Relaxed surfaces of CaAlGeN3 (Cc)

Miller indices refer to the conventional cell with roughly a = 10.0 Å, b = 5.8 Å, c = 5.2 Å, beta = 90.3°. A slab's termination, or an adsorbate's site, needn't be the most stable one. Unless it was free, the lattice is the bulk crystal's, which may come from another functional.

A (010) slab (8 Al, 8 Ca, 8 Ge and 24 N atoms), relaxed in r2SCAN:
48
Lattice="5.1569 0 0 -0.0117 10.0814 0 0 0 25.0853" pbc="T T F"
N 4.403 2.028 7.545
N 4.405 8.035 7.549
Ca 2.462 5.026 7.721
Al 2.738 8.381 8.022
Ge 2.774 1.703 8.061
N 4.79 5.042 8.234
N 2.298 0.006 8.428
Ca 5.1 10.067 8.46
Al 5.104 3.305 8.704
Ge 5.065 6.77 8.668
N 1.812 3.018 8.844
N 1.783 7.06 8.859
N 4.384 2.973 10.434
N 4.351 7.137 10.408
Al 2.556 3.339 10.582
Ge 2.528 6.761 10.6
Ca 2.411 0.002 10.88
N 4.891 0.017 11.07
N 2.281 5.057 11.205
Ca 4.963 5.05 11.433
Ge 5.104 1.769 11.6
Al 5.119 8.325 11.627
N 1.785 2.118 11.785
N 1.798 7.985 11.759
N 4.363 2.118 13.3
N 4.377 7.985 13.326
Ge 2.525 1.769 13.486
Al 2.54 8.325 13.459
Ca 2.385 5.05 13.653
N 4.86 5.057 13.88
N 2.313 0.017 14.015
Ca 4.989 0.002 14.206
Al 5.135 3.339 14.503
Ge 5.107 6.761 14.485
N 1.806 2.973 14.651
N 1.773 7.137 14.677
N 4.391 3.018 16.242
N 4.361 7.06 16.227
Al 2.525 3.305 16.381
Ge 2.487 6.77 16.418
Ca 2.522 10.067 16.625
N 4.876 0.006 16.657
N 2.212 5.042 16.851
Ge 0.196 1.703 17.025
Al 0.16 8.381 17.063
Ca 5.041 5.026 17.364
N 1.825 2.028 17.54
N 1.826 8.035 17.536

A (310) slab (8 Al, 8 Ca, 8 Ge and 24 N atoms), relaxed in r2SCAN with the first 24 atoms held:
48
Lattice="5.1569 0 0 -0.0059 10.0373 0 0 0 25.1967" pbc="T T F"
N 1.84 4.664 10.416
N 2.313 8.725 10.47
Al -0.001 4.946 10.639
Ca 4.976 8.453 10.611
Ge 5.131 1.688 10.731
N 1.817 1.698 11.118
N 4.419 3.319 11.197
Al 2.577 3.373 11.553
Ge 2.553 0.063 11.674
Ca 2.398 6.614 11.679
N 4.891 6.358 11.845
N 4.395 0.394 11.875
N 1.834 9.697 13.322
N 2.313 3.721 13.376
Ca 4.976 3.45 13.517
Al 5.15 9.98 13.545
Ge 5.125 6.721 13.637
N 1.811 6.731 14.024
N 4.413 8.352 14.103
Al 2.571 8.406 14.459
Ca 2.398 1.61 14.585
Ge 2.547 5.097 14.58
N 4.891 1.354 14.751
N 4.39 5.428 14.781
Ca 4.976 3.385 7.52
N 1.862 9.774 7.545
N 2.269 3.626 7.554
Al 0.173 9.897 7.957
Ge 0.057 6.757 8.173
N 1.815 6.708 8.289
N 4.396 8.325 8.272
Al 2.536 8.46 8.562
Ca 2.422 1.617 8.708
Ge 2.493 4.966 8.699
N 4.847 1.357 8.906
N 4.392 5.327 8.896
N 1.818 4.717 16.272
N 2.257 8.697 16.347
Al 5.099 5.056 16.548
Ca 5.005 8.33 16.503
Ge 5.104 1.688 16.575
N 4.409 3.329 16.94
N 1.803 1.706 16.976
Al 2.649 3.331 17.053
Ge 2.742 0.151 17.191
N 4.437 0.32 17.613
N 4.795 6.437 17.66
Ca 2.432 6.599 17.746

A (010) slab (12 Al, 12 Ca, 12 Ge and 36 N atoms), relaxed in r2SCAN with the first 24 atoms held:
72
Lattice="5.1569 0 0 -0.0117 10.0814 0 0 0 30.8718" pbc="T T F"
N 4.395 2.083 13.297
N 4.413 8.007 13.321
Ge 2.553 1.744 13.482
Al 2.571 8.341 13.453
Ca 2.398 5.038 13.606
N 4.891 5.052 13.911
N 2.319 0.012 14.067
Ca 4.97 10.078 14.372
Al -0.001 3.301 14.526
Ge 5.125 6.784 14.497
N 1.84 2.966 14.658
N 1.811 7.124 14.682
N 4.419 2.966 16.214
N 4.39 7.124 16.19
Al 2.577 3.301 16.346
Ge 2.547 6.784 16.375
Ca 2.392 10.078 16.499
N 4.897 0.012 16.805
N 2.313 5.052 16.96
Ca 4.976 5.038 17.266
Ge 5.131 1.744 17.39
Al -0.007 8.341 17.419
N 1.817 2.083 17.575
N 1.834 8.007 17.551
N 4.429 2.043 7.536
N 4.435 8.024 7.543
Ca 2.49 5.023 7.739
Ge 2.8 1.706 8.041
Al 2.766 8.376 8.001
N 4.824 5.042 8.245
N 2.325 0.005 8.38
Ca 5.128 10.07 8.421
Al 5.13 3.304 8.713
Ge 5.095 6.77 8.675
N 1.838 3.005 8.849
N 1.812 7.068 8.862
N 4.414 2.972 10.444
N 4.384 7.133 10.415
Al 2.585 3.328 10.584
Ge 2.56 6.767 10.601
Ca 2.424 10.079 10.824
N 4.918 0.014 11.003
N 2.305 5.056 11.193
Ca 4.986 5.047 11.441
Ge 5.128 1.744 11.597
Al -0.01 8.344 11.625
N 1.815 2.097 11.788
N 1.831 7.996 11.761
N 4.393 2.097 19.084
N 4.41 7.996 19.111
Al 2.569 8.344 19.246
Ge 2.549 1.744 19.275
Ca 2.408 5.047 19.431
N 4.884 5.056 19.679
N 2.339 0.014 19.869
Ca 5.003 10.079 20.048
Al 0.007 3.328 20.287
Ge 5.138 6.767 20.271
N 1.836 2.972 20.428
N 1.806 7.133 20.456
N 4.416 3.005 22.023
N 4.391 7.068 22.01
Al 2.552 3.304 22.158
Ge 2.516 6.77 22.197
N 4.903 0.005 22.492
Ca 2.549 10.07 22.451
N 2.246 5.042 22.627
Ge 0.222 1.706 22.831
Al 0.188 8.376 22.871
Ca 5.069 5.023 23.132
N 1.851 2.043 23.336
N 1.857 8.024 23.329
